Relaxed surfaces of IrPt12Ag13 (R-3)

Miller indices refer to the conventional cell with roughly a = 10.0 Å, c = 14.2 Å. A slab's termination, or an adsorbate's site, needn't be the most stable one. Unless it was free, the lattice is the bulk crystal's, which may come from another functional.

A (31-42) slab (52 Ag, 4 Ir and 48 Pt atoms), relaxed in r2SCAN:
104
Lattice="7.4973 0 0 3.0415 24.229 0 0 0 21.3193" pbc="T T F"
Ag 5.234 1.624 7.022
Ag 3.159 3.503 7.02
Ag 1.081 5.368 7.022
Ag 6.504 7.229 7.03
Ag 4.423 9.088 7.02
Ag 2.342 10.954 7.019
Ag 7.757 12.809 7.037
Ag 5.688 14.687 7.047
Ag 3.622 16.569 7.03
Ag 9.031 18.409 7.027
Ag 6.967 20.256 7.005
Ag 4.915 22.141 7.036
Ag 10.356 23.984 7.028
Pt 2.524 0.689 7.334
Pt 0.425 2.556 7.336
Pt 5.854 4.421 7.332
Pt 3.765 6.287 7.332
Pt 1.703 8.149 7.346
Pt 7.117 9.997 7.339
Pt 7.667 23.002 7.331
Pt 5.031 11.864 7.355
Pt 2.943 13.747 7.359
Pt 8.409 15.567 7.364
Pt 6.305 17.467 7.351
Pt 4.205 19.369 7.352
Ir 9.654 21.157 7.402
Ag 5.832 0.227 9.456
Pt 1.042 1.125 9.543
Ag 3.758 2.087 9.458
Ag 1.678 3.946 9.453
Pt 4.364 4.857 9.545
Ag 7.102 5.809 9.466
Ag 5.025 7.673 9.453
Ag 2.964 9.558 9.46
Ag 8.37 11.406 9.457
Ag 6.302 13.261 9.465
Ag 4.229 15.144 9.475
Ag 2.16 17.001 9.474
Ag 7.577 18.853 9.465
Ag 5.52 20.725 9.468
Pt 8.212 21.637 9.549
Ag 3.454 22.594 9.471
Pt 6.145 23.5 9.548
Pt 6.441 2.995 9.554
Pt 2.292 6.729 9.583
Pt 7.739 8.576 9.587
Pt 5.651 10.441 9.553
Pt 3.555 12.339 9.564
Ir 9.002 14.191 9.558
Pt 6.93 16.032 9.561
Pt 4.851 17.912 9.56
Pt 2.763 19.79 9.566
Pt 2.039 12.722 11.732
Pt 7.486 14.57 11.737
Pt 7.015 1.509 11.754
Pt 4.927 3.386 11.759
Ag 7.618 4.297 11.845
Pt 2.848 5.267 11.758
Ag 5.549 6.155 11.844
Ir 8.274 7.108 11.761
Pt 6.224 8.959 11.755
Pt 4.127 10.858 11.766
Pt 5.414 16.441 11.774
Pt 3.337 18.304 11.765
Pt 8.736 20.174 11.776
Pt 6.675 22.028 11.771
Ag 9.366 22.934 11.848
Pt 4.608 23.891 11.77
Ag 4.258 0.574 11.852
Ag 2.202 2.445 11.854
Ag 3.476 8.038 11.854
Ag 1.409 9.893 11.862
Ag 6.814 11.741 11.86
Ag 4.753 13.625 11.866
Ag 2.676 15.489 11.854
Ag 8.1 17.353 11.866
Ag 6.02 19.212 11.862
Ag 3.946 21.072 11.863
Ir 0.124 0.142 13.917
Pt 5.573 1.93 13.967
Pt 3.473 3.832 13.969
Pt 1.369 5.731 13.955
Pt 6.835 7.552 13.96
Pt 4.747 9.435 13.964
Pt 2.662 11.302 13.98
Pt 8.075 13.149 13.974
Pt 6.014 15.011 13.987
Pt 3.924 16.878 13.988
Pt 9.354 18.743 13.984
Pt 7.254 20.61 13.985
Pt 5.153 22.525 13.988
Ag 2.811 1.042 14.314
Ag 0.748 2.889 14.292
Ag 6.156 4.73 14.29
Ag 4.091 6.611 14.272
Ag 2.021 8.489 14.282
Ag 7.437 10.345 14.3
Ag 5.356 12.21 14.3
Ag 3.274 14.07 14.29
Ag 8.697 15.931 14.297
Ag 6.62 17.796 14.299
Ag 4.544 19.674 14.297
Ag 9.961 21.543 14.291
Ag 7.904 23.386 14.283

A (31-42) slab with H2O added as an adsorbate (52 Ag, 2 H, 4 Ir, 1 O and 48 Pt atoms), relaxed in r2SCAN with the first 52 atoms held:
107
Lattice="7.4973 0 0 3.0415 24.229 0 0 0 21.3193" pbc="T T F"
Ag 5.234 1.624 5.772
Ag 3.159 3.503 5.77
Ag 1.081 5.368 5.772
Ag 6.504 7.229 5.78
Ag 4.423 9.088 5.77
Ag 2.342 10.954 5.769
Ag 7.757 12.809 5.787
Ag 5.688 14.687 5.797
Ag 3.622 16.569 5.78
Ag 9.031 18.409 5.777
Ag 6.967 20.256 5.755
Ag 4.915 22.141 5.786
Ag 10.356 23.984 5.778
Pt 2.524 0.689 6.084
Pt 0.425 2.556 6.086
Pt 5.854 4.421 6.082
Pt 3.765 6.287 6.082
Pt 1.703 8.149 6.096
Pt 7.117 9.997 6.089
Pt 5.031 11.864 6.105
Pt 2.943 13.747 6.109
Pt 8.409 15.567 6.114
Pt 6.305 17.467 6.101
Pt 4.205 19.369 6.102
Pt 7.667 23.002 6.081
Ir 9.654 21.157 6.152
Ag 5.832 0.227 8.206
Ag 3.758 2.087 8.208
Ag 1.678 3.946 8.203
Ag 7.102 5.809 8.216
Ag 5.025 7.673 8.203
Ag 2.964 9.558 8.21
Ag 8.37 11.406 8.207
Ag 6.302 13.261 8.215
Ag 4.229 15.144 8.225
Ag 2.16 17.001 8.224
Ag 7.577 18.853 8.215
Ag 5.52 20.725 8.218
Ag 3.454 22.594 8.221
Pt 1.042 1.125 8.293
Pt 6.441 2.995 8.304
Pt 4.364 4.857 8.295
Pt 2.292 6.729 8.333
Pt 7.739 8.576 8.337
Pt 5.651 10.441 8.303
Pt 3.555 12.339 8.314
Ir 9.002 14.191 8.308
Pt 6.93 16.032 8.311
Pt 4.851 17.912 8.31
Pt 2.763 19.79 8.316
Pt 8.212 21.637 8.299
Pt 6.145 23.5 8.298
Pt 7.014 1.491 10.531
Pt 4.925 3.383 10.506
Pt 2.84 5.268 10.504
Ir 8.266 7.106 10.513
Pt 6.22 8.954 10.506
Pt 4.123 10.853 10.515
Pt 2.034 12.718 10.481
Pt 7.48 14.564 10.486
Pt 5.407 16.436 10.525
Pt 3.335 18.295 10.518
Pt 8.735 20.17 10.524
Pt 6.675 22.029 10.516
Pt 4.586 23.887 10.548
Ag 4.251 0.569 10.581
Ag 2.197 2.443 10.595
Ag 7.61 4.294 10.587
Ag 5.543 6.152 10.592
Ag 3.471 8.035 10.603
Ag 1.404 9.89 10.61
Ag 6.809 11.736 10.608
Ag 4.747 13.62 10.615
Ag 2.67 15.483 10.602
Ag 8.094 17.345 10.611
Ag 6.017 19.205 10.609
Ag 3.947 21.063 10.6
Ag 9.375 22.939 10.601
Ir 0.126 0.146 12.733
Pt 5.531 1.936 12.707
Pt 3.462 3.836 12.715
Pt 1.361 5.727 12.703
Pt 6.826 7.547 12.712
Pt 4.737 9.43 12.714
Pt 2.654 11.295 12.728
Pt 8.068 13.138 12.723
Pt 6.005 14.996 12.737
Pt 3.915 16.859 12.74
Pt 9.337 18.718 12.729
Pt 7.243 20.586 12.732
Pt 5.156 22.47 12.736
Ag 2.813 1.036 13.038
Ag 0.741 2.903 13.021
Ag 6.145 4.731 13.036
Ag 4.083 6.611 13.023
Ag 2.012 8.484 13.032
Ag 3.266 14.059 13.041
Ag 8.687 15.915 13.046
Ag 6.608 17.778 13.05
Ag 9.945 21.5 13.007
Ag 7.876 23.362 12.997
Ag 7.428 10.338 13.05
Ag 5.348 12.202 13.051
Ag 4.532 19.648 13.051
O 0.11 0.019 14.989
H 3.719 23.472 15.113
H 9.759 23.969 15.242

A (31-42) slab with H2O added as an adsorbate (52 Ag, 2 H, 4 Ir, 1 O and 48 Pt atoms), relaxed in r2SCAN with the first 52 atoms held:
107
Lattice="7.4973 0 0 3.0415 24.229 0 0 0 21.3193" pbc="T T F"
Ag 5.234 1.624 5.772
Ag 3.159 3.503 5.77
Ag 1.081 5.368 5.772
Ag 6.504 7.229 5.78
Ag 4.423 9.088 5.77
Ag 2.342 10.954 5.769
Ag 7.757 12.809 5.787
Ag 5.688 14.687 5.797
Ag 3.622 16.569 5.78
Ag 9.031 18.409 5.777
Ag 6.967 20.256 5.755
Ag 4.915 22.141 5.786
Ag 10.356 23.984 5.778
Pt 2.524 0.689 6.084
Pt 0.425 2.556 6.086
Pt 5.854 4.421 6.082
Pt 3.765 6.287 6.082
Pt 1.703 8.149 6.096
Pt 7.117 9.997 6.089
Pt 5.031 11.864 6.105
Pt 2.943 13.747 6.109
Pt 8.409 15.567 6.114
Pt 6.305 17.467 6.101
Pt 4.205 19.369 6.102
Pt 7.667 23.002 6.081
Ir 9.654 21.157 6.152
Ag 5.832 0.227 8.206
Ag 3.758 2.087 8.208
Ag 1.678 3.946 8.203
Ag 7.102 5.809 8.216
Ag 5.025 7.673 8.203
Ag 2.964 9.558 8.21
Ag 8.37 11.406 8.207
Ag 6.302 13.261 8.215
Ag 4.229 15.144 8.225
Ag 2.16 17.001 8.224
Ag 7.577 18.853 8.215
Ag 5.52 20.725 8.218
Ag 3.454 22.594 8.221
Pt 1.042 1.125 8.293
Pt 6.441 2.995 8.304
Pt 4.364 4.857 8.295
Pt 2.292 6.729 8.333
Pt 7.739 8.576 8.337
Pt 5.651 10.441 8.303
Pt 3.555 12.339 8.314
Ir 9.002 14.191 8.308
Pt 6.93 16.032 8.311
Pt 4.851 17.912 8.31
Pt 2.763 19.79 8.316
Pt 8.212 21.637 8.299
Pt 6.145 23.5 8.298
Pt 7.013 1.51 10.501
Pt 4.923 3.386 10.508
Pt 2.844 5.265 10.51
Ir 8.27 7.105 10.512
Pt 6.22 8.956 10.505
Pt 4.124 10.854 10.515
Pt 2.036 12.718 10.483
Pt 7.484 14.565 10.487
Pt 5.413 16.44 10.521
Pt 3.343 18.299 10.514
Pt 8.722 20.175 10.54
Pt 6.677 22.01 10.535
Pt 4.604 23.895 10.516
Ag 4.252 0.572 10.593
Ag 2.199 2.447 10.604
Ag 7.615 4.297 10.594
Ag 5.545 6.153 10.592
Ag 3.472 8.034 10.602
Ag 1.405 9.889 10.61
Ag 6.811 11.737 10.608
Ag 4.75 13.62 10.612
Ag 2.674 15.483 10.6
Ag 8.103 17.349 10.605
Ag 6.026 19.214 10.617
Ag 3.946 21.072 10.601
Ag 9.365 22.936 10.588
Ir 0.119 0.144 12.666
Pt 5.57 1.933 12.713
Pt 3.467 3.831 12.721
Pt 1.363 5.728 12.706
Pt 6.828 7.548 12.71
Pt 4.74 9.428 12.714
Pt 2.655 11.293 12.729
Pt 8.068 13.138 12.723
Pt 6.003 14.995 12.733
Pt 3.918 16.863 12.737
Pt 9.355 18.72 12.727
Pt 5.141 22.541 12.738
Pt 7.263 20.627 12.776
Ag 0.744 2.89 13.043
Ag 6.151 4.729 13.039
Ag 4.086 6.608 13.023
Ag 2.015 8.484 13.032
Ag 7.43 10.338 13.05
Ag 5.349 12.2 13.048
Ag 3.267 14.058 13.039
Ag 8.692 15.915 13.044
Ag 6.612 17.766 13.017
Ag 4.525 19.663 13.019
Ag 9.973 21.552 13.023
Ag 7.912 23.408 13.018
Ag 2.808 1.048 13.066
O 7.094 20.416 15.17
H 8.016 20.213 15.374
H 6.966 21.342 15.413

A (31-42) slab with NH3 added as an adsorbate (52 Ag, 3 H, 4 Ir, 1 N and 48 Pt atoms), relaxed in r2SCAN with the first 52 atoms held:
108
Lattice="7.4973 0 0 3.0415 24.229 0 0 0 21.3193" pbc="T T F"
Ag 5.234 1.624 5.772
Ag 3.159 3.503 5.77
Ag 1.081 5.368 5.772
Ag 6.504 7.229 5.78
Ag 4.423 9.088 5.77
Ag 2.342 10.954 5.769
Ag 7.757 12.809 5.787
Ag 5.688 14.687 5.797
Ag 3.622 16.569 5.78
Ag 9.031 18.409 5.777
Ag 6.967 20.256 5.755
Ag 4.915 22.141 5.786
Ag 10.356 23.984 5.778
Pt 2.524 0.689 6.084
Pt 0.425 2.556 6.086
Pt 5.854 4.421 6.082
Pt 3.765 6.287 6.082
Pt 1.703 8.149 6.096
Pt 7.117 9.997 6.089
Pt 5.031 11.864 6.105
Pt 2.943 13.747 6.109
Pt 8.409 15.567 6.114
Pt 6.305 17.467 6.101
Pt 4.205 19.369 6.102
Pt 7.667 23.002 6.081
Ir 9.654 21.157 6.152
Ag 5.832 0.227 8.206
Ag 3.758 2.087 8.208
Ag 1.678 3.946 8.203
Ag 7.102 5.809 8.216
Ag 5.025 7.673 8.203
Ag 2.964 9.558 8.21
Ag 8.37 11.406 8.207
Ag 6.302 13.261 8.215
Ag 4.229 15.144 8.225
Ag 2.16 17.001 8.224
Ag 7.577 18.853 8.215
Ag 5.52 20.725 8.218
Ag 3.454 22.594 8.221
Pt 1.042 1.125 8.293
Pt 6.441 2.995 8.304
Pt 4.364 4.857 8.295
Pt 2.292 6.729 8.333
Pt 7.739 8.576 8.337
Pt 5.651 10.441 8.303
Pt 3.555 12.339 8.314
Ir 9.002 14.191 8.308
Pt 6.93 16.032 8.311
Pt 4.851 17.912 8.31
Pt 2.763 19.79 8.316
Pt 8.212 21.637 8.299
Pt 6.145 23.5 8.298
Pt 7.014 1.492 10.541
Pt 4.928 3.381 10.507
Pt 2.839 5.27 10.504
Ir 8.266 7.108 10.516
Pt 6.221 8.953 10.507
Pt 4.124 10.853 10.515
Pt 2.034 12.718 10.481
Pt 7.479 14.564 10.487
Pt 5.406 16.436 10.525
Pt 3.335 18.295 10.519
Pt 8.736 20.168 10.522
Pt 6.671 22.031 10.518
Ag 4.253 0.568 10.574
Ag 2.198 2.445 10.582
Ag 7.61 4.297 10.58
Ag 5.541 6.152 10.59
Ag 3.471 8.036 10.6
Ag 1.404 9.89 10.608
Ag 6.809 11.735 10.606
Ag 4.747 13.619 10.612
Ag 2.67 15.482 10.599
Ag 8.093 17.344 10.608
Ag 6.018 19.205 10.604
Ag 3.947 21.064 10.595
Ag 9.376 22.943 10.599
Pt 4.581 23.892 10.56
Pt 5.517 1.936 12.706
Pt 3.453 3.831 12.711
Pt 1.355 5.72 12.702
Pt 6.82 7.542 12.711
Pt 4.733 9.426 12.714
Pt 2.651 11.29 12.728
Pt 8.064 13.133 12.722
Pt 6.002 14.991 12.736
Pt 3.911 16.853 12.739
Pt 9.333 18.71 12.729
Pt 7.241 20.578 12.731
Pt 5.157 22.458 12.735
Ir 0.109 0.123 12.777
Ag 2.806 1.031 13.014
Ag 0.736 2.897 12.998
Ag 6.14 4.727 13.033
Ag 4.077 6.605 13.017
Ag 2.007 8.478 13.027
Ag 7.424 10.333 13.045
Ag 5.345 12.197 13.045
Ag 3.263 14.053 13.036
Ag 8.684 15.909 13.041
Ag 6.605 17.771 13.044
Ag 4.529 19.64 13.042
Ag 9.938 21.486 12.988
Ag 7.868 23.356 12.991
N 0.034 0.018 14.92
H 9.839 23.632 15.25
H 7.371 0.942 15.307
H 3.965 23.895 15.257

A (31-42) slab with NH3 added as an adsorbate (52 Ag, 3 H, 4 Ir, 1 N and 48 Pt atoms), relaxed in r2SCAN with the first 52 atoms held:
108
Lattice="7.4973 0 0 3.0415 24.229 0 0 0 21.3193" pbc="T T F"
Ag 5.234 1.624 5.772
Ag 3.159 3.503 5.77
Ag 1.081 5.368 5.772
Ag 6.504 7.229 5.78
Ag 4.423 9.088 5.77
Ag 2.342 10.954 5.769
Ag 7.757 12.809 5.787
Ag 5.688 14.687 5.797
Ag 3.622 16.569 5.78
Ag 9.031 18.409 5.777
Ag 6.967 20.256 5.755
Ag 4.915 22.141 5.786
Ag 10.356 23.984 5.778
Pt 2.524 0.689 6.084
Pt 0.425 2.556 6.086
Pt 5.854 4.421 6.082
Pt 3.765 6.287 6.082
Pt 1.703 8.149 6.096
Pt 7.117 9.997 6.089
Pt 5.031 11.864 6.105
Pt 2.943 13.747 6.109
Pt 8.409 15.567 6.114
Pt 6.305 17.467 6.101
Pt 4.205 19.369 6.102
Pt 7.667 23.002 6.081
Ir 9.654 21.157 6.152
Ag 5.832 0.227 8.206
Ag 3.758 2.087 8.208
Ag 1.678 3.946 8.203
Ag 7.102 5.809 8.216
Ag 5.025 7.673 8.203
Ag 2.964 9.558 8.21
Ag 8.37 11.406 8.207
Ag 6.302 13.261 8.215
Ag 4.229 15.144 8.225
Ag 2.16 17.001 8.224
Ag 7.577 18.853 8.215
Ag 5.52 20.725 8.218
Ag 3.454 22.594 8.221
Pt 1.042 1.125 8.293
Pt 6.441 2.995 8.304
Pt 4.364 4.857 8.295
Pt 2.292 6.729 8.333
Pt 7.739 8.576 8.337
Pt 5.651 10.441 8.303
Pt 3.555 12.339 8.314
Ir 9.002 14.191 8.308
Pt 6.93 16.032 8.311
Pt 4.851 17.912 8.31
Pt 2.763 19.79 8.316
Pt 8.212 21.637 8.299
Pt 6.145 23.5 8.298
Pt 7.011 1.51 10.499
Pt 4.921 3.386 10.508
Pt 2.843 5.263 10.51
Ir 8.269 7.103 10.511
Pt 6.219 8.954 10.505
Pt 4.122 10.852 10.515
Pt 2.034 12.717 10.484
Pt 7.484 14.562 10.488
Pt 5.413 16.44 10.521
Pt 3.342 18.3 10.517
Pt 4.605 23.892 10.517
Ag 4.25 0.571 10.589
Ag 2.197 2.445 10.604
Ag 7.613 4.296 10.594
Ag 5.544 6.152 10.592
Ag 3.471 8.032 10.602
Ag 1.403 9.887 10.61
Ag 6.809 11.734 10.607
Ag 4.748 13.618 10.611
Ag 2.675 15.481 10.599
Ag 8.104 17.345 10.597
Ag 6.033 19.22 10.616
Pt 8.713 20.174 10.557
Ag 3.944 21.072 10.59
Pt 6.679 21.998 10.551
Ag 9.364 22.935 10.583
Ir 0.118 0.147 12.665
Pt 5.57 1.935 12.712
Pt 3.465 3.831 12.722
Pt 1.361 5.726 12.706
Pt 6.826 7.545 12.709
Pt 4.738 9.423 12.714
Pt 2.651 11.287 12.73
Pt 8.064 13.13 12.724
Pt 5.996 14.983 12.733
Pt 3.913 16.85 12.739
Pt 9.349 18.703 12.724
Pt 5.135 22.541 12.735
Pt 7.267 20.628 12.838
Ag 0.743 2.891 13.045
Ag 6.149 4.729 13.04
Ag 4.084 6.606 13.024
Ag 2.013 8.48 13.032
Ag 5.345 12.193 13.048
Ag 3.263 14.049 13.039
Ag 8.687 15.903 13.043
Ag 6.603 17.745 12.993
Ag 4.509 19.648 12.991
Ag 9.981 21.556 13.011
Ag 7.917 23.418 13.005
Ag 2.807 1.048 13.065
Ag 7.428 10.333 13.051
N 7.171 20.51 15.003
H 6.479 19.841 15.322
H 8.077 20.228 15.359
H 6.932 21.422 15.375
